Relaxed structures from a DFT study of As on In's site near the interface of Al2O3 on In-terminated InAs(001)

They can include metastable forms and reference structures, such as a clean host or a free molecule. Learned potentials proposed many of the starting structures, and made any amorphous part.

A periodic cell (Al124As81H4In95O208, charge +2), relaxed in HSE06:
512
Lattice="12.2171 12.2171 0 -12.2171 12.2171 0 -0.1269 -0.2775 28.9809" pbc="T T T"
In 3.307 5.456 0.005
In 3.289 17.698 0.03
O -2.076 22.236 0.05
In -9.497 12.42 0.317
In 2.687 12.4 0.309
In -5.882 8.769 0.485
In 6.309 8.765 0.502
In -0.263 9.003 0.485
In -0.281 21.248 0.541
In -3.274 6.149 0.565
In -2.924 11.802 0.625
In 6.137 15.247 0.609
In -6.046 15.256 0.625
In -3.271 18.377 0.59
In 9.255 11.829 0.658
As 1.426 4.194 1.457
As 1.402 16.415 1.468
As 4.469 19.566 1.646
As 4.462 7.321 1.651
As 1.457 10.578 1.766
As 1.474 22.818 1.777
As -1.466 13.562 1.888
As 10.747 13.566 1.905
As -7.794 13.731 1.879
As 4.389 13.718 1.856
As -4.763 10.601 2.005
As 7.409 10.606 2.007
As -1.579 7.419 2.087
As 7.536 16.813 2.128
As -1.602 19.646 2.132
As -4.671 16.818 2.164
In 0.073 5.785 3.216
In 3.006 8.968 3.175
In 0.079 18.024 3.246
In 3.012 21.197 3.201
In 9.151 15.155 3.345
In 2.874 3.024 3.361
In -3.136 9.038 3.443
In 0.033 12.061 3.432
In -6.293 12.155 3.426
In 5.904 12.18 3.411
In -3.056 15.144 3.366
In 2.861 15.218 3.355
In 0.031 24.288 3.441
In 5.897 6.06 3.51
In 9.027 9.056 3.452
In 5.905 18.279 3.489
As 1.504 7.44 4.771
As 4.442 10.508 4.838
As 1.51 19.667 4.791
As -1.51 4.419 4.874
As -7.758 10.505 4.858
As -4.647 13.632 4.883
As 7.558 13.641 4.864
As -1.508 16.633 4.889
As 4.403 16.681 4.939
As -1.587 22.787 4.916
As 4.408 4.488 4.989
As -4.701 7.551 4.955
As 7.473 7.553 5.003
As -1.549 10.567 4.954
As -10.734 13.649 4.95
As 1.477 13.609 4.974
In -3.127 5.944 6.333
In -0.052 21.178 6.343
In -0.057 8.886 6.354
In -9.233 12.054 6.406
In -3.147 12.083 6.431
In 3.04 12.057 6.423
In 9.082 12.111 6.401
In -6.198 15.142 6.41
In 6.028 15.166 6.382
In -3.111 18.182 6.352
In -0.099 2.893 6.46
In 2.879 6.015 6.489
In -6.204 9.072 6.459
In 6.007 9.155 6.467
In -0.077 15.118 6.473
In 2.951 18.237 6.476
As -1.636 7.464 7.919
As -7.705 13.585 7.931
As 4.517 13.617 7.934
As -4.673 16.701 7.909
As 7.562 16.677 7.912
As -1.601 19.685 7.907
As 1.436 22.743 7.893
As 1.413 4.436 7.999
As 1.515 10.442 7.994
As -4.678 10.59 7.985
As 7.571 10.602 7.987
As -1.619 13.596 7.97
As 10.573 13.616 7.974
As 1.429 16.667 7.976
As 4.531 19.728 7.978
As 4.441 7.609 8.059
In -9.206 9.079 9.438
In -3.111 21.219 9.441
In -0.099 24.258 9.418
In -0.162 5.932 9.466
In -3.166 8.997 9.451
As 2.992 9.063 9.46
In -6.2 12.112 9.527
In -0.101 12.067 9.504
In 6.024 12.119 9.478
In -9.254 15.087 9.452
In 2.977 15.14 9.458
In -3.168 15.162 9.476
In 9.037 15.154 9.478
In -0.143 18.144 9.489
In 6.047 18.17 9.49
In -6.161 18.166 9.552
As 1.524 7.617 10.835
As 1.486 19.689 10.846
As 1.397 1.369 10.968
As -4.644 7.471 11.022
As -1.642 10.546 10.956
As 4.383 10.523 10.964
As -7.746 10.605 11.033
As 1.416 13.625 10.983
As -4.694 13.689 11.029
As -7.715 16.586 10.98
As 4.532 16.593 10.996
As -4.612 19.696 11.014
As -1.607 22.758 10.96
As -1.657 4.412 11.088
As 7.513 13.657 11.057
As -1.656 16.619 11.071
In 3.004 5.977 12.399
In 0.037 9.164 12.424
In 2.945 18.156 12.393
In 0.021 21.213 12.354
In -6.209 9.011 12.499
In 6.015 8.954 12.5
In -3.155 12.11 12.464
In 9.099 12.095 12.478
In -0.129 2.809 12.57
In -3.134 6 12.639
In -9.275 12.167 12.553
In 2.847 12.172 12.626
In -6.228 15.133 12.648
In -0.136 15.056 12.589
In -3.111 18.197 12.633
In 5.993 15.139 12.673
As 1.44 4.455 13.932
As -1.331 7.509 13.852
As -4.73 10.652 13.929
As 7.441 10.671 13.911
As -1.393 19.724 13.905
As 4.358 19.725 13.895
As 4.366 7.53 13.95
As 1.45 16.637 13.985
As 1.414 22.767 13.969
As 1.314 10.679 14.129
As -1.607 13.454 14.148
As 10.639 13.446 14.193
As -7.787 13.612 14.201
As 4.429 13.603 14.224
As -4.79 16.764 14.182
As 7.442 16.759 14.218
In -2.993 9.154 15.142
In 9.184 9.157 15.145
In -3.501 14.796 15.329
In 8.748 14.805 15.393
In 3.163 3.294 15.526
In 0.007 5.944 15.522
H -3.925 7.677 15.538
In -9.292 9.121 15.544
In 0.019 18.169 15.527
In 2.914 9.182 15.556
In 3.134 15.485 15.618
In 5.652 18.224 15.635
H -4.01 19.939 15.608
In 5.725 6.003 15.662
In -6.362 11.868 15.681
In 5.858 11.888 15.734
In -0.208 23.866 15.706
In -0.369 11.865 15.957
O -5.059 13.547 15.997
O 7.183 13.536 16.017
O -7.485 10.073 16.104
O 4.741 10.074 16.134
O -1.245 22.125 16.248
O -1.249 9.953 16.273
O 4.005 5.006 16.495
O 3.966 17.225 16.542
O -1.345 5.132 16.72
O -1.306 17.323 16.731
O -5.801 7.549 16.855
O 6.403 7.528 16.944
O 1.391 6.681 16.983
O 1.379 18.939 16.99
O 3.793 7.682 17.13
O 3.799 19.894 17.101
Al -7.036 8.746 17.186
Al 5.175 8.746 17.224
O -11.07 12.281 17.222
O 1.302 12.258 17.227
O 2.375 2.604 17.332
O -3.927 9.771 17.253
O 8.354 9.79 17.28
O 2.321 14.822 17.418
O -3.197 14.866 17.35
O 8.898 14.872 17.436
O 1.745 9.571 17.473
O 1.73 21.834 17.463
Al 3.038 6.091 17.586
O -2.492 7.702 17.578
Al -4.275 8.045 17.602
Al 7.967 8.061 17.6
O -0.777 13.64 17.635
Al 3.009 18.33 17.642
O -2.471 19.914 17.561
O -4.062 17.494 17.738
Al -2.427 18.134 17.704
O -0.769 1.809 17.801
Al -2.428 5.927 17.751
Al -1.497 9.167 17.833
Al -5.023 13.514 17.756
Al 7.25 13.566 17.788
Al -1.514 21.412 17.839
Al 0.912 1.677 17.933
O -4.067 5.318 17.85
O -6.263 12.253 17.904
O 6.005 12.274 17.941
Al 0.917 13.814 18.002
Al 1.315 8.028 18.135
Al 1.302 20.29 18.136
Al -10.389 11.134 18.377
Al 1.896 11.081 18.375
O -3.597 12.629 18.374
Al -3.567 10.909 18.518
Al 8.678 10.953 18.542
O 8.652 12.672 18.453
Al -3.985 15.94 18.493
O -6.53 9.591 18.599
O 5.773 9.605 18.596
Al -2.251 13.879 18.609
Al 8.181 15.98 18.599
Al 9.973 13.972 18.72
O -5.496 14.982 18.67
O -1.808 10.624 18.794
O 10.436 10.671 18.8
O 6.697 14.983 18.762
O 2.626 4.853 18.948
O -0.239 8.423 18.899
O -8.82 11.45 18.913
O 3.456 11.369 18.94
O -0.239 20.695 18.915
Al 2.943 3.116 18.955
Al -7.15 11.196 18.977
Al 5.135 11.199 19.011
O 2.562 17.08 19.003
Al 2.812 15.332 19.071
O 2.437 7.325 19.294
O -4.689 7.69 19.312
O 7.621 7.66 19.335
O 2.446 19.572 19.268
O -6.668 17.319 19.404
O 5.508 17.33 19.45
O -2.175 5.896 19.493
O -2.254 18.078 19.451
O 1.601 2.117 19.591
O 1.465 14.316 19.664
O 0.802 11.462 19.839
O -3.075 15.123 19.789
O -3.015 3.043 19.87
Al -5.854 6.488 19.926
Al 6.381 6.484 19.891
O -4.201 10.201 19.949
O -11.441 11.535 19.875
O 8.052 10.209 19.96
Al -6.39 15.736 20.021
Al -1.001 11.454 20.125
O -7.964 14.843 20.065
O 4.172 14.844 20.121
Al 5.747 15.738 20.065
Al -5.671 9.141 20.196
Al 6.591 9.149 20.214
Al 11.188 11.518 20.155
O -1.574 13.103 20.204
O -0.709 15.665 20.184
O 0.245 6.158 20.326
O 5.284 7.81 20.312
O 10.603 13.155 20.31
O 0.201 18.449 20.337
Al 1.954 5.676 20.416
O -6.968 7.804 20.37
O -0.669 3.38 20.478
Al -1.075 5.025 20.538
Al 3.578 7.885 20.526
Al -1.106 17.284 20.496
Al 1.873 17.868 20.468
Al 3.538 20.108 20.548
Al -0.596 7.789 20.558
Al -0.582 20.081 20.586
O -6.687 10.774 20.746
O 5.576 10.744 20.775
Al -3.189 18.889 20.756
Al -3.144 6.587 20.862
O -2.321 20.407 20.936
Al 0.836 2.791 21.031
O -2.338 8.143 20.965
O -9.245 9.408 21.242
O 2.997 9.38 21.23
Al -2.135 14.53 21.222
Al 0.568 14.971 21.173
O -4.757 18.302 21.246
O -4.753 6.069 21.263
Al -2.127 2.393 21.372
Al -3.302 9.721 21.419
Al 8.938 9.75 21.44
Al 1.611 12.077 21.357
Al -10.671 12.169 21.399
O 3.118 6.487 21.483
O -1.609 10.511 21.501
O 10.615 10.55 21.535
O 3.042 18.713 21.503
O 1.727 4.215 21.568
O 3.358 12.23 21.597
O -8.913 12.309 21.606
O -6.254 13.295 21.617
Al -7.957 13.855 21.622
O -5.488 15.793 21.552
O 6.667 15.799 21.585
O 1.551 16.44 21.611
O 5.92 13.295 21.664
Al 4.205 13.832 21.666
O -2.089 5.507 21.878
O -4.884 8.817 21.94
O 7.376 8.802 21.939
Al 4.12 10.594 21.939
Al -8.134 10.653 21.915
O -2.091 17.823 21.851
O 0.297 8.243 21.952
O 0.291 20.528 21.996
O 0.834 1.403 22.101
O 1.027 13.51 22.119
Al -5.61 11.728 22.22
O -3.925 11.181 22.318
Al 6.602 11.742 22.256
O 0.867 10.872 22.409
O 8.28 11.174 22.357
O -3.383 13.929 22.372
O 8.762 13.9 22.355
Al 1.672 9.284 22.484
O -0.903 14.934 22.497
Al 1.671 21.577 22.526
O 0.859 23.172 22.459
Al -5.111 14.381 22.573
Al 7.062 14.395 22.61
Al -5.156 5.141 22.73
Al -5.123 17.382 22.704
O -1.233 2.981 22.931
O -8.313 14.904 22.928
Al 4.048 6.409 22.953
O 3.834 14.889 22.961
O -6.918 17.391 22.975
O 5.246 17.381 22.994
Al 3.99 18.611 22.966
O 4.846 7.922 23.119
Al -0.766 10.714 23.061
Al -0.779 23.016 23.1
O -7.418 7.899 23.159
O -6.85 10.939 23.152
O 5.387 10.909 23.184
Al 1.513 4.578 23.346
O 0.141 5.604 23.41
Al -5.708 8.149 23.382
Al 6.549 8.166 23.391
Al -3.205 12.409 23.432
Al 1.389 16.814 23.381
O -3.765 4.348 23.522
O -1.323 12.374 23.495
Al 8.979 12.429 23.454
O 10.854 12.453 23.51
O -3.698 16.659 23.496
O 0.035 17.888 23.505
Al -0.139 1.71 23.645
Al -1.77 4.947 23.59
O -9.192 10.408 23.599
O 3.038 10.366 23.595
Al -0.017 13.764 23.58
Al -1.889 17.487 23.62
Al 0.023 7.416 23.794
O 1.802 8.201 23.828
O -5.042 12.812 23.755
O 7.156 12.805 23.796
Al 0.013 19.748 23.825
Al 4.78 15.943 23.919
Al -7.375 15.957 23.903
O 1.781 20.479 23.869
O 2.864 5.561 24.027
O -5.012 6.619 23.978
O 2.777 17.792 24.044
O -4.984 18.853 23.991
O -0.705 9.343 24.16
O -5.781 15.118 24.153
O 6.345 15.081 24.191
O -0.691 21.648 24.203
O 1.089 3.137 24.262
O -1.733 6.718 24.29
O 1.012 15.335 24.261
O -1.804 19.15 24.32
Al -7.933 11.319 24.437
Al 4.277 11.295 24.446
O -3.277 11.348 24.938
O -5.651 9.091 24.958
O 6.586 9.086 24.98
Al 2.681 9.159 25.05
O 8.94 11.356 24.963
O -7.695 12.91 25.04
Al -3.894 3.635 25.124
Al -9.537 9.202 25.084
O 4.5 12.884 25.059
Al -3.873 15.865 25.071
O 0.637 0.913 25.239
O 0.695 13.066 25.213
O -2.108 16.397 25.243
O -2.151 4.14 25.335
Al -5.686 13.51 25.311
Al 6.491 13.508 25.338
O 4.544 4.532 25.53
Al -4.714 10.465 25.525
Al 7.5 10.477 25.549
O 4.488 16.762 25.541
Al 3.428 5.946 25.707
O 0.397 7.514 25.682
O 3.601 7.742 25.746
Al 3.377 18.18 25.715
O 0.354 19.783 25.72
Al -4.898 6.41 25.769
O 4.22 10.148 25.788
O -7.997 10.174 25.783
Al 1.315 14.652 25.847
Al -4.874 18.645 25.784
O 3.574 19.982 25.777
Al 1.329 2.467 25.869
Al -0.219 9.258 25.884
O -4.002 14.244 25.861
O 8.171 14.238 25.91
Al -0.221 21.54 25.933
Al -1.756 6.883 26.017
O 1.447 10.126 26.002
O 1.449 22.398 26.033
O -4.92 16.86 26.149
Al -1.745 19.192 26.065
O -4.97 4.634 26.166
Al -7.004 8.448 26.176
Al 5.22 8.441 26.18
O -5.742 11.745 26.205
O 6.458 11.74 26.234
O -0.819 10.913 26.407
Al -11.521 11.812 26.429
Al 0.704 11.754 26.411
O -3.456 7.1 26.486
Al -2.5 11.187 26.535
O -3.449 19.342 26.534
O -0.822 23.181 26.456
O -6.356 6.891 26.566
O 5.865 6.876 26.569
Al 9.706 11.206 26.562
Al -8.083 13.624 26.606
Al 4.101 13.602 26.619
O -6.543 14.482 26.661
O 5.63 14.474 26.701
O -9.428 14.601 26.713
O 2.765 14.591 26.709
Al -6.513 16.275 26.759
Al -1.284 16.259 26.784
Al 5.65 16.271 26.762
Al -1.301 4.027 26.852
O -1.465 8.421 26.923
O -3.761 9.96 26.909
O 8.445 9.981 26.945
O 0.204 3.135 27.02
O 0.202 15.346 26.99
O -0.814 17.943 27.034
O -1.471 20.707 26.983
O -0.797 5.705 27.05
O 2.325 5.659 27.059
Al -7.083 11.001 27.101
Al 5.114 10.983 27.111
O 2.293 17.902 27.081
Al 0.772 6.593 27.158
Al 0.752 18.836 27.186
Al -3.481 14.032 27.579
Al 8.718 14.029 27.619
Al -3.095 8.562 27.738
O -6.693 9.424 27.723
O 5.51 9.407 27.733
O -8.136 12.217 27.745
O 4.047 12.19 27.749
O -2.732 12.435 27.702
O 9.472 12.44 27.737
Al -3.11 20.814 27.798
O -2.132 2.892 27.927
O -2.128 15.13 27.862
O -11.231 12.604 28.01
O 0.96 12.572 27.988
H -3.056 5.035 28.109
H -3.072 17.238 28.148
O -7.181 16.48 28.386
O 5.001 16.488 28.395
O 0.968 7.553 28.552
O 0.926 19.777 28.592
In -0.262 2.062 28.807
O -4.662 13.922 28.816
In -0.27 14.291 28.778
O -4.177 7.748 28.929
O 7.539 13.894 28.857
O -2.169 9.729 28.957
O -4.196 19.972 28.965

A periodic cell (Al124As81H4In95O208, charge +1, net moment 1 μB), relaxed in HSE06:
512
Lattice="12.2171 12.2171 0 -12.2171 12.2171 0 -0.1269 -0.2775 28.9809" pbc="T T T"
In 3.294 5.46 0.014
In 3.291 17.681 0.025
In -9.528 12.387 0.315
In 2.688 12.39 0.311
In -5.896 8.758 0.488
In 6.317 8.759 0.487
In -0.272 9.009 0.501
In -0.279 21.224 0.531
In -3.274 6.141 0.566
In -2.94 11.798 0.644
In 9.275 11.792 0.641
In -6.072 15.235 0.622
In 6.144 15.23 0.615
In -3.275 18.36 0.576
As 1.414 4.186 1.453
As 1.409 16.405 1.471
As 4.467 7.321 1.647
As 4.465 19.546 1.649
As 1.459 10.574 1.776
As 1.463 22.79 1.785
As -1.467 13.547 1.904
As 10.747 13.541 1.897
As -7.815 13.701 1.864
As 4.396 13.701 1.86
As -4.786 10.591 2
As 7.423 10.588 1.998
As -1.584 7.409 2.088
As -4.675 16.801 2.143
As 7.542 16.798 2.129
As -1.601 19.626 2.116
In 0.071 5.777 3.22
In 3.01 8.959 3.185
In 0.079 18.011 3.248
In 3.014 21.179 3.207
In 2.87 3.005 3.344
In 9.154 15.133 3.347
In -3.155 9.031 3.428
In 9.035 9.032 3.45
In -6.305 12.149 3.426
In 0.034 12.052 3.447
In 5.91 12.154 3.416
In -3.06 15.137 3.361
In 2.867 15.207 3.356
In 0.028 24.269 3.446
In 5.908 6.051 3.501
In 5.907 18.261 3.491
As 1.502 7.426 4.768
As 4.45 10.49 4.849
As 1.509 19.653 4.794
As -1.509 4.401 4.872
As -7.758 10.492 4.86
As -1.574 10.553 4.928
As -10.73 13.63 4.941
As -4.65 13.623 4.875
As 7.561 13.621 4.866
As -1.507 16.621 4.887
As 4.41 16.666 4.944
As -1.588 22.767 4.918
As 4.414 4.457 4.954
As -4.703 7.539 4.952
As 7.486 7.54 4.996
As 1.487 13.608 4.971
In -3.125 5.934 6.331
In -0.07 8.894 6.331
In -9.227 12.047 6.408
In 3.02 12.033 6.43
In -3.143 12.078 6.421
In 9.073 12.081 6.409
In -6.193 15.137 6.403
In 6.024 15.14 6.391
In -3.107 18.169 6.354
In -0.049 21.165 6.351
In -0.092 2.871 6.452
In 2.902 5.983 6.463
In -6.197 9.064 6.459
In 5.998 9.104 6.482
In -0.074 15.106 6.471
In 2.955 18.223 6.478
As -1.629 7.45 7.907
As 1.467 10.437 7.932
As -7.691 13.575 7.932
As 4.525 13.586 7.942
As -4.66 16.681 7.91
As 7.565 16.664 7.906
As -1.596 19.672 7.914
As 1.442 22.736 7.895
As 1.426 4.409 7.976
As 4.453 7.529 8.015
As -4.67 10.584 7.982
As 7.558 10.585 7.992
As -1.62 13.591 7.968
As 10.579 13.596 7.965
As 1.434 16.654 7.978
As 4.535 19.721 7.976
In -0.151 5.904 9.444
In -3.147 8.992 9.443
In -9.194 9.079 9.439
As 3.009 9.053 9.43
In -3.116 21.21 9.442
In -0.09 24.254 9.423
In -0.084 12.039 9.458
In -6.18 12.11 9.532
In 6.052 12.125 9.519
In -9.238 15.084 9.452
In 2.985 15.121 9.455
In -3.158 15.152 9.475
In 9.063 15.152 9.466
In -0.134 18.131 9.496
In -6.162 18.16 9.525
In 6.057 18.163 9.486
As 1.535 7.529 10.772
As 1.498 19.688 10.846
As 1.414 1.364 10.971
As -4.635 7.471 11.015
As -1.621 10.54 10.951
As -7.733 10.606 11.038
As 4.48 10.599 11.035
As 1.425 13.598 10.972
As -4.667 13.674 11.047
As -7.687 16.569 10.984
As 4.537 16.591 10.992
As -4.619 19.689 11.013
As -1.597 22.748 10.959
As -1.636 4.397 11.074
As 7.56 13.673 11.054
As -1.647 16.605 11.08
In 0.055 9.062 12.33
In 3.005 5.966 12.373
In 2.963 18.166 12.396
In 0.033 21.21 12.357
In -6.188 9.019 12.502
In 6.042 8.996 12.505
In -3.117 12.103 12.488
In 9.123 12.095 12.478
In -0.106 2.813 12.572
In -3.112 5.99 12.611
In -9.255 12.173 12.565
In 2.959 12.201 12.579
In -0.115 15.031 12.581
In -3.109 18.197 12.626
In -6.2 15.127 12.663
In 6.025 15.145 12.652
As -1.334 7.503 13.84
As 1.452 4.462 13.939
As 4.382 7.525 13.913
As -4.715 10.656 13.948
As 7.492 10.667 13.93
As -1.384 19.719 13.904
As 4.385 19.73 13.907
As 1.429 10.579 13.984
As 1.446 16.65 13.972
As 1.425 22.77 13.973
As -4.74 4.54 14.203
As -1.56 13.441 14.192
As 10.667 13.442 14.19
As -7.771 13.619 14.221
As 4.472 13.624 14.22
As -4.758 16.755 14.205
In -2.975 9.137 15.128
In 9.206 9.151 15.163
In -3.449 14.803 15.381
In 8.775 14.799 15.381
In 3.168 3.308 15.537
In 0.014 5.96 15.519
In -9.268 9.14 15.541
In 3.18 15.516 15.548
In 0.015 18.168 15.534
In 5.714 6.014 15.634
H -3.919 7.687 15.578
In 2.938 9.15 15.552
In 5.725 18.236 15.625
H -3.971 19.919 15.63
In -0.211 11.665 15.73
In -6.334 11.893 15.713
In 5.889 11.886 15.717
In -0.194 23.87 15.717
O -5.019 13.55 16.008
O 7.203 13.543 16.007
O -7.467 10.09 16.115
O 4.748 10.087 16.114
O -1.216 9.895 16.254
O -1.226 22.124 16.265
O 3.997 5.032 16.505
O 4.014 17.242 16.507
O -1.317 5.132 16.731
O -1.306 17.355 16.766
O 6.396 7.547 16.907
O -5.786 7.569 16.875
O 1.388 6.728 16.978
O 1.407 18.942 16.977
O 3.783 7.712 17.12
O 3.808 19.92 17.133
Al -7.022 8.766 17.201
Al 5.178 8.765 17.209
O -11.045 12.285 17.225
O 1.17 12.286 17.224
O 2.376 2.618 17.341
O -3.847 9.787 17.285
O 8.316 9.798 17.269
O 2.385 14.826 17.35
O -3.287 14.875 17.422
O 8.926 14.868 17.424
O 1.742 9.627 17.48
O 1.747 21.839 17.476
Al 3.026 6.122 17.591
O -2.473 7.7 17.589
Al -4.248 8.063 17.608
Al 7.956 8.061 17.594
Al 3.044 18.332 17.591
O -2.476 19.937 17.6
Al -2.414 5.929 17.744
O -0.762 1.785 17.795
O -4.054 5.313 17.811
Al -1.52 9.197 17.843
Al -4.958 13.572 17.776
Al 7.263 13.568 17.777
O -0.761 13.999 17.794
O -4.051 17.543 17.82
Al -2.412 18.163 17.758
Al 0.92 1.678 17.937
O -6.209 12.288 17.925
O 6.009 12.286 17.927
Al 0.922 13.897 17.939
Al -1.49 21.409 17.851
Al 1.31 8.077 18.132
Al 1.327 20.288 18.133
Al -10.364 11.141 18.384
Al 1.85 11.146 18.387
O -3.561 12.675 18.447
O 8.659 12.667 18.446
Al 8.669 10.946 18.535
Al -3.541 10.955 18.542
Al -4.007 3.766 18.575
O -6.484 9.625 18.594
O 5.707 9.625 18.604
Al -4.005 15.989 18.573
Al -2.236 13.968 18.715
Al 9.981 13.962 18.715
O -5.496 15.002 18.737
O 6.72 14.995 18.742
O -1.781 10.673 18.802
O 10.428 10.658 18.807
O -0.241 8.46 18.904
O -8.79 11.461 18.904
O 3.423 11.475 18.905
O -0.223 20.671 18.91
Al 2.926 3.141 18.965
O 2.607 4.88 18.951
Al -7.114 11.228 18.983
Al 5.098 11.235 18.988
Al 2.929 15.354 18.972
O 2.615 17.093 18.953
O 2.43 7.358 19.291
O -4.657 7.697 19.32
O 7.555 7.706 19.314
O 2.437 19.57 19.298
O -6.684 17.343 19.436
O 5.536 17.341 19.44
O -2.196 5.878 19.491
O -2.192 18.108 19.5
O 1.588 2.134 19.596
O 1.586 14.35 19.599
O -3.014 3.03 19.86
Al -5.841 6.506 19.922
Al 6.378 6.508 19.911
O -11.436 11.532 19.873
O 0.783 11.537 19.877
O -3.015 15.252 19.86
O -4.182 10.22 19.959
O 8.03 10.221 19.958
O -7.992 14.862 20.082
O 4.226 14.862 20.091
Al -6.421 15.757 20.052
Al 5.798 15.754 20.058
Al -5.65 9.163 20.199
Al 6.563 9.162 20.197
Al -1.027 11.516 20.157
Al 11.188 11.511 20.156
O 0.23 6.189 20.334
O -6.952 7.829 20.344
O 5.263 7.825 20.347
O -1.605 13.157 20.308
O 10.613 13.153 20.307
O 0.235 18.404 20.339
Al 1.937 5.697 20.422
Al 1.943 17.914 20.422
O -0.677 3.398 20.479
Al -1.081 5.045 20.549
Al 3.556 7.916 20.541
O -0.678 15.616 20.478
Al 3.559 20.131 20.548
Al -0.588 7.829 20.561
Al -1.079 17.263 20.55
Al -0.584 20.043 20.567
Al -3.147 6.613 20.845
O -6.679 10.787 20.754
O 5.536 10.792 20.758
Al -3.144 18.833 20.856
Al 0.823 2.8 21.042
O -2.329 8.162 20.957
Al 0.821 15.017 21.043
O -2.326 20.382 20.963
O -9.245 9.422 21.231
O 2.972 9.424 21.229
O -4.75 6.081 21.263
O -4.749 18.297 21.255
Al -2.126 2.393 21.365
Al -3.296 9.737 21.434
Al 8.919 9.739 21.432
Al -10.684 12.162 21.408
Al 1.534 12.165 21.411
Al -2.128 14.613 21.365
O 3.092 6.514 21.493
O -1.618 10.54 21.523
O 10.598 10.54 21.525
O 3.097 18.726 21.497
O 1.706 4.235 21.573
O -8.929 12.31 21.608
O 3.289 12.312 21.614
Al -7.991 13.867 21.637
Al 4.226 13.869 21.646
O -5.525 15.803 21.58
O 6.694 15.804 21.585
O 1.706 16.45 21.573
O -6.294 13.307 21.655
O 5.922 13.31 21.661
O -2.098 5.532 21.883
O -4.867 8.812 21.934
O 7.348 8.812 21.933
Al -8.138 10.661 21.914
Al 4.079 10.662 21.919
O -2.095 17.749 21.886
O 0.294 8.288 21.956
O 0.297 20.503 21.962
O 0.827 1.402 22.102
O 0.826 13.62 22.105
Al -5.623 11.745 22.243
Al 6.593 11.746 22.242
O 8.267 11.17 22.349
O -3.453 13.895 22.348
O 8.766 13.894 22.349
O -3.949 11.169 22.35
Al 1.653 9.343 22.5
O 0.841 10.94 22.453
Al 1.657 21.56 22.507
O 0.841 23.156 22.453
Al -5.147 14.396 22.607
Al 7.073 14.397 22.612
Al -5.132 5.15 22.729
Al -5.133 17.366 22.722
O -1.232 2.973 22.923
O -8.383 14.923 22.929
O 3.833 14.926 22.937
O -1.233 15.191 22.923
O 5.279 5.171 22.995
Al 4.032 6.411 22.957
O 5.28 17.389 23.001
Al 4.032 18.627 22.965
O -7.389 7.918 23.149
Al -0.798 10.772 23.092
Al -0.797 22.986 23.092
O 4.825 7.918 23.153
O -6.864 10.938 23.159
O 5.355 10.939 23.163
Al 1.502 4.586 23.357
O 0.133 5.622 23.416
Al -5.683 8.158 23.383
Al 6.533 8.159 23.381
Al -3.242 12.421 23.445
Al 8.976 12.419 23.445
Al 1.499 16.8 23.355
O 0.132 17.838 23.421
O -3.753 4.348 23.527
O -1.37 12.435 23.501
O 10.848 12.434 23.503
O -3.756 16.565 23.523
Al -0.15 1.7 23.644
Al -1.774 4.975 23.595
O -9.207 10.401 23.593
O 3.012 10.405 23.592
Al -0.152 13.918 23.645
Al -1.772 17.191 23.596
Al 0.02 7.442 23.797
O 1.783 8.241 23.831
O -5.065 12.802 23.787
O 7.154 12.804 23.79
Al 0.023 19.659 23.803
O 1.79 20.451 23.833
Al -7.425 15.953 23.912
Al 4.792 15.955 23.919
O 2.848 5.579 24.04
O -4.987 6.627 23.977
O 2.843 17.791 24.041
O -4.988 18.844 23.969
O -0.723 9.384 24.17
O -5.873 15.074 24.182
O 6.345 15.077 24.186
O -0.717 21.598 24.171
O 1.074 3.141 24.268
O -1.737 6.743 24.294
O 1.071 15.358 24.269
O -1.738 18.96 24.295
Al -7.954 11.308 24.441
Al 4.265 11.314 24.442
O -5.646 9.091 24.962
O 6.571 9.089 24.962
O 8.932 11.346 24.952
O -3.286 11.351 24.954
Al -3.878 3.636 25.13
Al 2.66 9.187 25.058
O -7.73 12.896 25.054
O 4.492 12.901 25.055
Al -3.882 15.851 25.124
Al 2.664 21.396 25.063
O 0.617 0.907 25.238
O 0.613 13.127 25.239
O -2.143 4.153 25.337
Al -5.726 13.505 25.331
Al 6.492 13.508 25.333
O -2.145 16.368 25.334
O 4.499 4.513 25.544
Al -4.725 10.472 25.535
Al 7.491 10.472 25.535
O 4.5 16.741 25.551
Al 3.432 5.966 25.721
O 0.387 7.54 25.686
Al 3.41 18.176 25.724
O 0.396 19.758 25.692
Al -4.895 6.407 25.767
O 3.56 7.769 25.762
O -8.006 10.155 25.778
O 4.211 10.161 25.777
Al -4.909 18.62 25.758
O 3.572 19.975 25.764
Al 1.313 2.461 25.87
Al -0.233 9.283 25.891
O -4.041 14.234 25.901
O 8.177 14.234 25.903
Al 1.311 14.68 25.871
Al -0.232 21.495 25.894
Al -1.757 6.899 26.022
O 1.431 10.166 25.999
Al -1.777 19.113 26.021
O 1.434 22.379 26.002
O -4.961 4.631 26.166
Al -7.011 8.443 26.162
Al 5.198 8.447 26.154
O -5.766 11.737 26.22
O 6.452 11.737 26.221
O -4.965 16.846 26.162
O -0.836 10.928 26.425
Al -11.539 11.786 26.412
Al 0.675 11.79 26.413
O -0.833 23.142 26.426
O -6.375 6.874 26.536
O 5.812 6.861 26.508
O -3.46 7.098 26.494
Al 9.701 11.181 26.549
O -3.478 19.314 26.491
Al -2.518 11.185 26.551
Al -8.116 13.599 26.624
Al 4.104 13.602 26.625
O -6.579 14.457 26.701
O 5.638 14.464 26.704
O -9.457 14.578 26.733
O 2.76 14.579 26.731
Al -6.554 16.25 26.765
Al 5.665 16.258 26.769
Al -1.302 4.037 26.861
O -1.479 8.438 26.925
O -3.779 9.959 26.922
O 8.434 9.961 26.926
Al -1.304 16.253 26.858
O -1.491 20.652 26.913
O 0.198 3.139 27.024
O 0.199 15.361 27.026
O -0.809 17.937 27.049
O -0.795 5.718 27.05
O 2.321 5.676 27.068
Al -7.104 10.979 27.105
Al 5.114 10.979 27.105
O 2.307 17.892 27.077
Al 0.772 6.612 27.159
Al 0.757 18.829 27.168
Al -3.496 14.018 27.612
Al 8.722 14.014 27.613
Al -3.106 8.563 27.749
O -6.707 9.401 27.719
O 5.509 9.396 27.714
O -8.168 12.183 27.75
O 4.051 12.185 27.749
O -2.748 12.424 27.724
O 9.474 12.421 27.722
Al -3.111 20.779 27.749
O -2.134 2.884 27.921
O -2.134 15.102 27.921
O -11.258 12.573 27.999
O 0.957 12.577 28
H -3.048 5.031 28.107
H -3.058 17.248 28.117
O -7.201 16.477 28.396
O 5.011 16.478 28.399
O 0.96 7.575 28.551
O 0.937 19.784 28.566
In -0.264 2.05 28.801
O -4.675 13.893 28.849
O 7.541 13.881 28.848
In -0.261 14.278 28.808
O -4.191 7.736 28.93
O -4.197 19.95 28.928
O -2.185 9.722 28.973
O -2.187 21.931 28.974
